Relaxed structures from a DFT study of a Ge dangling bond (backed by three O) near the interface of GeO2 on Ge(001)

They can include metastable forms and reference structures, such as a clean host or a free molecule. Learned potentials proposed many of the starting structures, and made any amorphous part.

A periodic cell (Ge248H11O126, charge +1), relaxed in HSE06:
385
Lattice="11.3532 11.3532 0 -11.3532 11.3532 0 0.4811 -0.3806 28.5721" pbc="T T T"
H -7.242 9.52 0.036
O -3.143 13.379 -0.001
H 4.292 9.335 0.057
O 5.054 16.059 0.129
O -6.347 16.204 0.121
O -5.493 11.933 0.382
O 5.808 11.904 0.552
O -2.745 8.207 0.785
O -8.195 14.185 0.824
O -2.772 19.6 0.777
O 3.142 14.151 0.855
H -0.168 5.44 1.043
H -0.166 16.806 1.029
Ge 2.016 7.447 1.313
Ge -4.15 12.695 1.27
Ge 7.21 12.718 1.292
Ge 2.012 18.774 1.29
Ge -1.58 20.837 1.277
Ge -1.595 9.458 1.354
Ge -1.144 4.362 1.519
Ge -7.547 9.211 1.487
Ge 3.855 9.185 1.499
Ge -9.333 12.975 1.457
Ge 1.949 12.986 1.473
Ge 4.266 15.34 1.538
Ge -7.077 15.385 1.505
Ge -1.154 15.74 1.513
Ge -3.908 7.109 1.62
Ge -3.892 18.475 1.63
Ge 8.609 11.193 2.629
Ge 0.185 2.723 2.726
Ge 2.934 5.631 2.748
Ge 0.182 8.383 2.696
Ge -2.773 11.187 2.652
Ge 3.037 11.17 2.74
Ge 2.935 16.983 2.742
Ge 0.182 19.747 2.654
Ge -5.633 8.375 2.8
Ge 5.739 8.357 2.843
Ge -8.308 11.177 2.789
Ge -5.453 14.108 2.804
Ge 0.157 14.108 2.753
Ge 5.904 14.105 2.842
Ge -2.631 5.575 2.997
Ge -2.615 16.948 3.008
Ge -1.296 12.613 4.081
Ge 10.07 12.61 4.073
Ge 1.54 4.181 4.177
Ge -4.185 9.853 4.16
Ge 1.511 9.87 4.172
Ge 7.188 9.866 4.153
Ge -6.852 12.606 4.19
Ge 4.485 12.589 4.18
Ge 1.54 15.546 4.187
Ge 4.396 18.275 4.243
Ge 1.492 21.223 4.171
Ge -4.105 4.154 4.306
Ge 4.395 6.912 4.264
Ge -1.16 7.014 4.267
Ge -4.1 15.503 4.284
Ge -1.149 18.394 4.262
Ge -8.338 14.082 5.538
Ge 3.013 14.08 5.535
Ge -2.641 2.684 5.593
Ge -8.396 8.416 5.577
Ge -2.694 8.447 5.563
Ge 2.96 8.415 5.587
Ge 0.096 11.258 5.596
Ge -2.65 14.04 5.596
Ge -2.685 19.812 5.562
Ge 0.09 22.61 5.601
Ge 0.193 5.563 5.683
Ge -5.493 11.242 5.678
Ge 5.858 11.24 5.669
Ge -5.542 16.889 5.689
Ge 0.197 16.937 5.682
Ge 5.807 16.908 5.69
Ge -1.256 4.127 7.034
Ge -4.093 7.02 7.009
Ge -6.96 9.814 7.02
Ge -1.304 9.843 7.037
Ge 4.399 9.812 7.022
Ge 10.048 9.848 7.045
Ge -9.793 12.685 6.964
Ge 1.56 12.688 6.966
Ge -1.254 15.489 7.025
Ge -4.089 18.372 6.996
Ge 1.599 6.995 7.068
Ge -4.063 12.661 7.062
Ge 7.288 12.662 7.053
Ge -6.961 15.46 7.059
Ge 4.391 15.466 7.053
Ge 1.605 18.355 7.072
Ge 0.176 2.725 8.449
Ge -2.688 5.58 8.411
Ge -5.519 8.413 8.449
Ge 0.133 8.409 8.442
Ge 5.841 8.408 8.444
Ge -8.385 11.261 8.395
Ge 2.973 11.263 8.395
Ge 0.174 14.084 8.446
Ge -2.687 16.937 8.405
Ge 0.136 19.768 8.441
Ge 3.004 5.562 8.485
Ge -2.678 11.251 8.505
Ge 8.671 11.255 8.504
Ge -5.512 14.066 8.459
Ge 5.845 14.073 8.453
Ge 3.005 16.917 8.487
Ge -4.101 4.182 9.839
Ge -9.776 9.837 9.827
Ge 1.577 9.838 9.822
Ge -6.971 12.656 9.839
Ge 4.393 12.659 9.837
Ge -4.099 15.536 9.831
Ge -1.234 1.32 9.891
Ge 1.573 4.14 9.894
Ge -6.913 6.988 9.888
Ge -1.285 6.98 9.86
Ge 4.444 6.986 9.879
Ge -4.123 9.831 9.899
Ge 7.232 9.831 9.895
Ge -1.235 12.677 9.891
Ge 1.575 15.493 9.895
Ge -1.284 18.338 9.853
Ge 0.194 -0.126 11.282
Ge 3.012 2.72 11.308
Ge -2.662 2.795 11.25
Ge -5.514 5.552 11.306
Ge 0.138 5.569 11.285
Ge 5.843 5.55 11.298
Ge -8.349 8.444 11.265
Ge -2.698 8.394 11.303
Ge 3.013 8.443 11.252
Ge 8.662 8.401 11.297
Ge -5.591 11.247 11.283
Ge 0.194 11.231 11.28
Ge 5.774 11.248 11.284
Ge 3.022 14.073 11.306
Ge -2.668 14.151 11.251
Ge 0.136 16.928 11.277
Ge 1.594 7.01 12.63
Ge -4.177 12.762 12.576
Ge 7.198 12.754 12.583
Ge 1.584 18.358 12.639
Ge 1.623 1.259 12.719
Ge -1.259 4.165 12.745
Ge 4.421 4.15 12.738
Ge -4.128 6.976 12.731
Ge 7.233 6.979 12.715
Ge -1.228 9.811 12.679
Ge 10.131 9.809 12.685
Ge 1.635 12.609 12.715
Ge -1.259 15.529 12.737
Ge 4.421 15.503 12.749
Ge -6.986 9.85 12.769
Ge 4.374 9.843 12.76
Ge -2.742 11.332 13.869
Ge 8.636 11.333 13.89
Ge 0.214 2.688 14.087
Ge 2.972 5.61 14.089
Ge -5.589 8.379 14.149
Ge 0.236 8.388 14.109
Ge 5.78 8.376 14.137
Ge 0.23 14.06 14.063
Ge 2.962 16.96 14.101
Ge 0.224 19.732 14.124
Ge -2.69 5.601 14.162
Ge -5.525 14.075 14.17
Ge 5.847 14.069 14.165
Ge -2.689 16.968 14.158
Ge 2.995 11.241 14.282
Ge -8.367 11.257 14.288
Ge -4.07 9.892 15.302
Ge 7.307 9.877 15.293
Ge -1.293 12.635 15.322
Ge 10.068 12.612 15.392
Ge 1.616 4.134 15.486
Ge -1.185 6.985 15.53
Ge 1.613 15.483 15.508
Ge -4.103 4.17 15.58
Ge 4.289 7.024 15.618
Ge -4.109 15.536 15.561
Ge -1.194 18.333 15.563
Ge 4.259 18.392 15.632
Ge 1.551 9.775 15.711
Ge -6.868 12.641 15.702
Ge 4.512 12.616 15.676
Ge 1.541 21.138 15.699
Ge -2.193 8.975 16.517
Ge 9.145 8.963 16.57
Ge -0.468 10.806 16.67
Ge 10.894 10.766 16.736
Ge -2.393 14.268 16.742
Ge -2.399 2.9 16.8
Ge -0.013 5.292 16.864
Ge 5.639 5.46 16.917
Ge -5.336 11.148 16.921
Ge 6.038 11.122 16.91
Ge 3.321 14.396 16.942
Ge -0.016 16.643 16.898
Ge 5.631 16.823 16.894
Ge 3.29 3.081 16.977
O -1.272 4.142 17.308
Ge 2.958 8.39 17.262
O -1.266 15.475 17.332
Ge 2.928 19.788 17.275
O 4.494 15.605 17.515
O 4.482 4.268 17.551
H -4.434 11.99 17.822
H 6.93 11.97 17.819
O -2.926 8.805 18.136
H 0.599 5.648 18.2
O -4.973 6.414 18.207
O 6.393 6.369 18.243
O 8.355 8.846 18.165
H 0.577 17.031 18.236
O -0.538 11.56 18.296
O -2.876 13.509 18.265
Ge -6.665 9.734 18.4
Ge 4.721 9.689 18.393
O 10.963 11.454 18.376
O 8.55 13.537 18.375
O 2.529 13.848 18.43
O 2.44 2.636 18.472
O 2.133 7.367 18.56
O 2.032 18.892 18.584
O -0.675 7.435 19.335
O -7.448 11.06 19.279
O 4.021 11.062 19.268
O -0.716 18.969 19.321
O 1.111 9.686 19.426
Ge -2.135 8.39 19.615
O -5.86 8.726 19.631
O 5.462 8.66 19.642
O -4.52 15.23 19.621
O 6.807 15.262 19.581
Ge 0.958 7.982 19.699
Ge -2.208 19.835 19.668
Ge -4.987 7.223 19.754
Ge 6.364 7.175 19.792
Ge -0.201 10.78 19.798
Ge -3.037 14.298 19.794
Ge 8.33 14.421 19.85
Ge 0.916 19.367 19.85
Ge 11.059 10.83 19.989
Ge 2.677 14.307 20.102
O 1.071 21.092 20.051
Ge 2.624 3.036 20.156
O -1.654 4.09 20.217
O -1.633 15.21 20.26
O 3.895 15.54 20.277
O 3.971 4.099 20.411
O -3.38 7.513 20.439
O -1.551 9.834 20.428
O 7.956 7.508 20.466
O 9.62 9.951 20.49
O 1.18 14.99 20.641
O 1.224 3.948 20.698
Ge 5.553 15.752 20.716
Ge -5.719 15.692 20.816
Ge -7.411 11.597 20.922
Ge 4.102 11.575 20.914
O 0.422 11.945 20.9
O 0.024 0.854 20.981
O -5.642 6.118 20.958
O 5.746 6.069 21.024
O -3.275 13.08 21.011
O -8.532 12.918 21.071
O 3.062 12.943 21.105
O 8.143 13.335 21.198
O 5.741 12.014 21.329
O -5.779 12.058 21.308
Ge -0.373 4.051 21.389
O 1.175 7.777 21.448
Ge -0.363 15.011 21.434
O 1.189 18.633 21.405
O -7.842 10.262 21.948
O 3.584 10.25 21.908
Ge -4.654 13.132 22.073
Ge 6.659 13.267 22.114
O -0.549 5.634 22.157
O -5.28 14.764 22.242
O 5.912 14.849 22.166
O -0.42 16.45 22.38
O -5.681 8.317 22.534
O 5.684 8.384 22.573
Ge 0.141 12.185 22.604
O -0.704 13.707 22.563
Ge -0.16 1.221 22.674
O -0.639 2.903 22.66
Ge 0.423 6.915 22.748
Ge 0.394 17.916 22.788
O -0.656 10.679 23.019
Ge -6.88 9.465 23.145
Ge 4.485 9.517 23.196
O 10.027 11.485 23.306
O -0.959 18.792 23.521
O -4.036 12.578 23.593
O 1.259 1.08 23.681
O 3.477 2.816 23.675
O -3.673 6.338 23.685
Ge -5.276 7.111 23.742
Ge 6.086 7.13 23.747
O -1.072 7.859 23.697
O 1.484 12.292 23.683
O 3.44 14.288 23.687
O -3.698 17.7 23.714
O 7.05 12.898 23.754
O 4.592 6.158 23.935
O 1.593 6.499 23.936
O 1.689 17.628 23.928
O -3.195 9.854 23.971
O -6.04 10.707 24.031
O 4.646 17.458 23.988
H 3.988 3.527 24.073
O -8.057 8.621 24.112
O 3.263 8.694 24.137
Ge -1.476 9.689 24.145
O 5.119 10.834 24.137
H 3.928 15.007 24.098
Ge -4.396 11.094 24.413
Ge 2.118 2.275 24.61
Ge -2.227 6.653 24.642
Ge 3.178 7.016 24.58
Ge 2.134 13.627 24.616
Ge -2.152 18.032 24.581
Ge 3.173 18.295 24.567
O 7.981 10.374 24.677
Ge 6.632 11.482 24.664
O 0.908 14.843 24.813
O 1.109 3.672 24.9
O -1.169 5.343 24.968
Ge 9.583 11.076 24.951
O -5.263 8.186 25.139
O 5.997 8.187 25.149
O -1.359 16.604 25.194
O -0.733 21.151 25.502
O -1.028 9.956 25.772
H 9.561 12.271 25.878
O -2.638 19.032 25.943
Ge -0.071 4.352 25.962
O -2.663 7.581 26.044
Ge -0.124 15.635 25.962
O -4.302 11.486 26.102
O -8.686 12.897 26.085
O 2.786 12.967 26.09
O 3.06 6.694 26.283
O 6.436 12.044 26.302
O 3.095 18.085 26.296
O 1.635 10.319 26.405
Ge 7.08 8.006 26.49
O -9.533 10.098 26.506
Ge -4.34 7.862 26.565
O -0.973 3.06 26.715
O 0.512 7.813 26.837
O -0.957 14.342 26.792
Ge 0.195 9.514 26.943
O 0.469 19.062 26.934
Ge 0.248 20.782 26.876
Ge -8.587 11.452 27.037
O -6.94 10.876 27.061
Ge 2.654 11.556 27.084
O 0.906 16.422 27.147
O 0.779 5.196 27.227
O -4.999 6.389 27.162
O 6.434 6.578 27.239
Ge 1.724 6.677 27.447
Ge -5.238 10.815 27.407
O 4.187 10.782 27.403
Ge 1.741 17.952 27.428
O 6.859 9.439 27.458
Ge 5.924 10.935 27.535
O -3.183 4.348 27.644
O -4.558 9.197 27.638
O -3.256 15.648 27.671
Ge -1.951 3.222 28.188
Ge -1.971 14.572 28.204
Ge -4.408 5.33 28.432
Ge -4.393 16.755 28.422
O -0.518 21.266 28.377
O -0.46 9.906 28.497
O -9.368 11.805 28.549
O 1.795 11.958 28.54
O 8.639 13.02 28.525

A periodic cell (Ge248H11O126, net moment 1 μB), relaxed in HSE06:
385
Lattice="11.3532 11.3532 0 -11.3532 11.3532 0 0.4811 -0.3806 28.5721" pbc="T T T"
H -7.025 9.297 0.065
H 4.331 9.296 0.064
O -6.341 16.184 0.137
O 5.01 16.199 0.14
O -5.556 11.896 0.582
O 5.816 11.891 0.575
O -2.771 8.241 0.814
O -8.197 14.181 0.849
O 3.162 14.183 0.848
O -2.772 19.59 0.811
H -0.189 5.437 1.035
H -0.193 16.78 1.026
Ge 2.022 7.423 1.296
Ge -1.585 9.475 1.336
Ge -4.154 12.708 1.318
Ge 7.206 12.71 1.321
Ge 2.019 18.773 1.291
Ge -1.586 20.825 1.329
Ge 1.973 13.005 1.449
Ge -1.166 4.37 1.534
Ge -7.498 9.163 1.496
Ge 3.861 9.164 1.496
Ge -9.387 13.004 1.452
Ge -7.078 15.38 1.526
Ge 4.277 15.385 1.527
Ge -1.17 15.71 1.518
Ge -3.897 7.117 1.661
Ge -3.896 18.463 1.656
Ge 0.194 8.385 2.675
Ge -8.306 11.172 2.716
Ge -2.751 11.194 2.662
Ge 3.051 11.172 2.715
Ge 8.607 11.192 2.662
Ge 0.193 19.736 2.671
Ge 0.171 2.749 2.759
Ge 2.935 5.635 2.76
Ge -5.448 14.128 2.837
Ge 0.171 14.099 2.753
Ge 5.907 14.13 2.836
Ge 2.933 16.989 2.761
Ge -5.619 8.358 2.862
Ge 5.738 8.354 2.86
Ge -2.615 5.591 3.03
Ge -2.613 16.935 3.021
Ge -1.282 12.613 4.091
Ge 10.071 12.612 4.094
Ge 1.542 4.193 4.197
Ge -9.836 9.873 4.153
Ge -4.17 9.863 4.175
Ge 1.52 9.876 4.154
Ge 7.185 9.861 4.173
Ge -6.867 12.598 4.166
Ge 4.488 12.6 4.165
Ge 1.54 15.544 4.193
Ge -4.098 4.159 4.316
Ge 4.397 6.908 4.278
Ge -1.141 7.034 4.276
Ge -4.097 15.511 4.314
Ge 4.396 18.262 4.278
Ge -1.142 18.382 4.27
Ge -8.336 14.076 5.536
Ge 3.016 14.076 5.534
Ge -2.642 2.686 5.606
Ge -8.394 8.42 5.587
Ge 2.961 8.42 5.586
Ge -2.682 8.454 5.573
Ge 0.109 11.252 5.597
Ge -2.642 14.038 5.605
Ge -2.68 19.803 5.569
Ge 0.109 22.604 5.598
Ge 0.2 5.578 5.696
Ge -5.502 11.25 5.672
Ge 5.853 11.249 5.669
Ge -5.54 16.894 5.71
Ge 0.199 16.929 5.694
Ge 5.812 16.896 5.711
Ge -1.251 4.132 7.038
Ge -4.085 7.02 7.011
Ge -6.955 9.816 7.024
Ge -1.293 9.845 7.044
Ge 4.4 9.816 7.023
Ge -9.786 12.684 6.968
Ge 1.567 12.684 6.967
Ge -1.251 15.485 7.037
Ge -4.084 18.373 7.01
Ge -1.293 21.195 7.042
Ge 1.607 7.003 7.078
Ge -4.066 12.661 7.061
Ge 7.287 12.66 7.061
Ge -6.96 15.453 7.063
Ge 4.392 15.454 7.063
Ge 1.606 18.354 7.077
Ge 0.181 2.725 8.449
Ge -2.685 5.58 8.416
Ge -5.511 8.412 8.448
Ge 0.138 8.41 8.45
Ge 5.843 8.412 8.447
Ge -8.379 11.261 8.4
Ge 2.974 11.26 8.399
Ge 0.181 14.078 8.449
Ge -2.685 16.932 8.415
Ge 0.138 19.762 8.449
Ge 3.008 5.559 8.488
Ge 8.677 11.249 8.501
Ge -2.677 11.25 8.502
Ge -5.509 14.065 8.465
Ge 5.844 14.065 8.464
Ge 3.008 16.913 8.488
Ge -4.097 4.178 9.839
Ge -9.772 9.835 9.829
Ge 1.581 9.835 9.829
Ge -6.964 12.653 9.846
Ge 4.389 12.653 9.845
Ge -4.097 15.531 9.839
Ge -1.229 1.317 9.887
Ge 1.577 4.138 9.898
Ge -6.906 6.985 9.881
Ge -1.282 6.98 9.863
Ge 4.447 6.985 9.881
Ge -4.116 9.828 9.899
Ge 7.237 9.827 9.898
Ge -1.229 12.67 9.889
Ge 1.577 15.491 9.897
Ge -1.282 18.332 9.862
Ge -2.657 2.789 11.247
Ge -2.657 14.142 11.248
Ge 0.194 -0.13 11.283
Ge 3.016 2.716 11.311
Ge -5.508 5.55 11.3
Ge 5.844 5.55 11.301
Ge 0.139 5.568 11.284
Ge -8.34 8.438 11.257
Ge -2.691 8.394 11.305
Ge 3.012 8.438 11.257
Ge 8.662 8.393 11.305
Ge -5.58 11.242 11.284
Ge 0.194 11.223 11.283
Ge 5.773 11.242 11.283
Ge 3.016 14.069 11.311
Ge 0.139 16.92 11.284
Ge 1.589 7.007 12.635
Ge -4.153 12.746 12.575
Ge 7.2 12.746 12.572
Ge 1.59 18.36 12.633
Ge 1.624 1.253 12.72
Ge 4.423 4.149 12.739
Ge -1.256 4.163 12.74
Ge -4.122 6.973 12.726
Ge 7.231 6.972 12.725
Ge -1.22 9.803 12.689
Ge 10.133 9.803 12.688
Ge 1.625 12.606 12.719
Ge -1.256 15.514 12.741
Ge 4.424 15.502 12.738
Ge -6.979 9.839 12.763
Ge 4.375 9.839 12.762
Ge -2.727 11.319 13.888
Ge 8.625 11.319 13.886
Ge 0.215 2.689 14.082
Ge 2.964 5.606 14.089
Ge -5.579 8.373 14.143
Ge 0.235 8.38 14.127
Ge 5.773 8.372 14.143
Ge 0.215 14.04 14.082
Ge -5.502 14.069 14.146
Ge 5.854 14.07 14.144
Ge 2.964 16.959 14.087
Ge 0.236 19.732 14.125
Ge -2.683 5.601 14.158
Ge -2.684 16.953 14.157
Ge -8.365 11.238 14.279
Ge 2.989 11.238 14.278
Ge -4.053 9.869 15.309
Ge 7.302 9.868 15.305
Ge -1.294 12.61 15.371
Ge 10.057 12.614 15.368
Ge 1.615 4.127 15.491
Ge 1.616 15.48 15.488
Ge -1.184 18.322 15.548
Ge -4.099 4.166 15.562
Ge -1.185 6.97 15.551
Ge 4.267 7.032 15.617
Ge -6.84 12.623 15.65
Ge 4.516 12.622 15.646
Ge -4.099 15.519 15.561
Ge 4.267 18.385 15.615
Ge 1.549 9.778 15.721
Ge 1.548 21.13 15.72
Ge -2.196 8.951 16.56
Ge 9.16 8.952 16.556
Ge -0.469 10.775 16.721
Ge 10.884 10.779 16.715
Ge -2.41 2.891 16.788
Ge -2.412 14.24 16.786
Ge 3.326 3.044 16.913
Ge -0.013 5.275 16.887
Ge 5.636 5.462 16.875
Ge -5.331 11.138 16.902
Ge 6.025 11.138 16.897
Ge 3.329 14.397 16.908
Ge -0.014 16.625 16.883
Ge 5.635 16.815 16.874
O -1.259 4.102 17.312
Ge 2.947 8.406 17.279
O -1.259 15.451 17.307
Ge 2.946 19.755 17.278
O 4.487 4.258 17.502
O 4.486 15.612 17.501
H -4.438 11.985 17.807
H 6.923 11.988 17.794
H 0.586 5.653 18.221
O -4.96 6.416 18.168
O 6.397 6.412 18.17
O -2.932 8.805 18.173
O 8.427 8.799 18.169
H 0.586 16.999 18.219
O 10.822 11.502 18.345
O -2.895 13.515 18.33
O 8.457 13.521 18.332
O 2.541 2.465 18.387
Ge -6.652 9.726 18.387
Ge 4.707 9.725 18.386
O -0.526 11.49 18.354
O 2.543 13.812 18.378
O 2.091 7.445 18.573
O 2.099 18.78 18.568
O -7.384 11.072 19.269
O 3.97 11.067 19.267
O -0.663 18.837 19.344
O -0.668 7.496 19.35
O -5.83 8.729 19.604
O 5.527 8.726 19.603
O -4.608 15.25 19.567
O 6.748 15.259 19.569
Ge -4.988 7.209 19.726
Ge 6.372 7.209 19.726
Ge -2.152 8.389 19.669
O 1.105 9.726 19.717
Ge -2.142 19.737 19.663
O 1.11 21.071 19.653
Ge 0.965 7.993 19.806
Ge -3.107 14.369 19.826
Ge 8.248 14.374 19.829
Ge 0.969 19.341 19.793
Ge -0.275 10.781 19.916
Ge 11.094 10.777 19.896
Ge 2.615 14.304 20.046
Ge 2.619 2.958 20.055
O -1.715 3.993 20.193
O -1.718 15.346 20.182
O 3.854 4.161 20.279
O 3.856 15.498 20.282
O -3.393 7.454 20.435
O 7.968 7.457 20.434
O 1.121 15.094 20.43
O 1.124 3.739 20.454
O -1.641 9.842 20.503
O 9.731 9.837 20.49
Ge -5.845 15.763 20.709
Ge 5.508 15.763 20.71
O -5.722 6.135 20.906
O 5.644 6.133 20.909
Ge -7.367 11.58 20.922
Ge 3.978 11.579 20.919
O 0.198 0.682 20.969
O 0.143 12.062 20.98
O -8.455 12.924 21.065
O 2.87 12.909 21.052
O -3.318 13.271 21.161
O 8.028 13.269 21.155
Ge -0.383 3.873 21.307
O 5.592 12.073 21.348
Ge -0.38 15.247 21.29
O -5.747 12.059 21.35
O 1.247 7.55 21.468
O 1.246 18.95 21.469
O -7.832 10.236 21.914
O 3.523 10.232 21.912
O -0.432 5.386 22.123
Ge -4.779 13.279 22.118
Ge 6.57 13.283 22.116
O -0.428 16.781 22.063
O -5.47 14.885 22.17
O 5.887 14.892 22.175
Ge -0.066 1.067 22.646
O -0.648 2.702 22.561
O -5.671 8.407 22.591
O 5.685 8.4 22.587
O -0.629 14.107 22.575
Ge -0.096 12.457 22.658
Ge 0.435 6.716 22.782
Ge 0.436 18.088 22.769
Ge -6.92 9.499 23.196
Ge 4.439 9.495 23.191
O 10.139 11.295 23.256
O -1.283 11.371 23.277
O 3.416 2.889 23.647
O -0.901 7.538 23.607
O 3.417 14.208 23.627
O -0.903 18.891 23.607
O 1.335 1.001 23.68
O -3.648 6.42 23.702
O 1.31 12.348 23.682
O 6.972 12.902 23.749
O -3.646 17.766 23.695
Ge -5.236 7.169 23.773
Ge 6.121 7.165 23.77
O -4.387 12.906 23.755
O 1.718 6.271 23.881
O 1.72 17.622 23.858
O 4.676 6.142 23.973
H 3.932 14.918 24.019
O 4.675 17.496 23.967
H 3.933 3.592 24.052
O -8.104 8.624 24.128
O 3.252 8.625 24.124
O 5.059 10.815 24.148
O -6.306 10.822 24.154
Ge 2.116 2.256 24.606
Ge -2.116 6.718 24.598
Ge 3.194 6.938 24.557
O -3.43 10.391 24.645
O 7.945 10.388 24.594
Ge 6.579 11.469 24.647
Ge 2.118 13.593 24.6
Ge -2.113 18.059 24.592
Ge 3.19 18.287 24.55
Ge -4.792 11.484 24.663
O 0.975 3.536 24.897
Ge -1.819 11.108 24.938
Ge 9.549 11.071 24.888
O 1.007 14.893 24.91
O -1.317 5.252 25.12
O -1.308 16.586 25.088
O -5.315 8.22 25.176
O 6.05 8.217 25.173
O -0.882 9.797 25.617
O 10.44 9.777 25.62
H 9.537 12.346 25.706
Ge -0.124 4.31 25.985
O -2.624 7.632 26.011
O -8.549 12.895 26.039
O 2.818 12.87 26.023
Ge -0.126 15.65 25.975
O -2.622 18.95 26.018
O 3.077 6.697 26.284
O -4.954 12.039 26.309
O 6.439 12.015 26.299
O 3.069 18.029 26.274
Ge -4.257 8.013 26.527
Ge 7.101 7.995 26.529
O -9.68 10.242 26.461
O 1.704 10.209 26.485
O -0.982 3.017 26.8
O -0.988 14.349 26.776
O 0.482 7.75 26.944
Ge 0.195 9.461 26.923
O 0.491 19.109 26.929
Ge 0.182 20.815 26.908
Ge -8.697 11.523 27.084
Ge 2.675 11.511 27.084
O 0.843 5.116 27.205
O 0.817 16.472 27.205
O -4.943 6.609 27.289
O 6.401 6.598 27.289
Ge 1.739 6.621 27.433
Ge 1.731 17.968 27.426
O 6.908 9.439 27.487
O -4.462 9.454 27.487
O -7.165 10.774 27.464
O 4.213 10.774 27.46
Ge -5.427 10.932 27.559
Ge 5.95 10.921 27.553
O -3.245 4.34 27.68
O -3.243 15.685 27.669
Ge -1.997 3.227 28.221
Ge -1.999 14.561 28.2
Ge -4.403 5.415 28.446
Ge -4.402 16.756 28.441
O -0.5 9.917 28.46
O -9.562 12.01 28.517
O 1.807 12.009 28.51
O -2.744 12.999 28.543
O -0.503 21.265 28.453
O 8.619 13.013 28.554
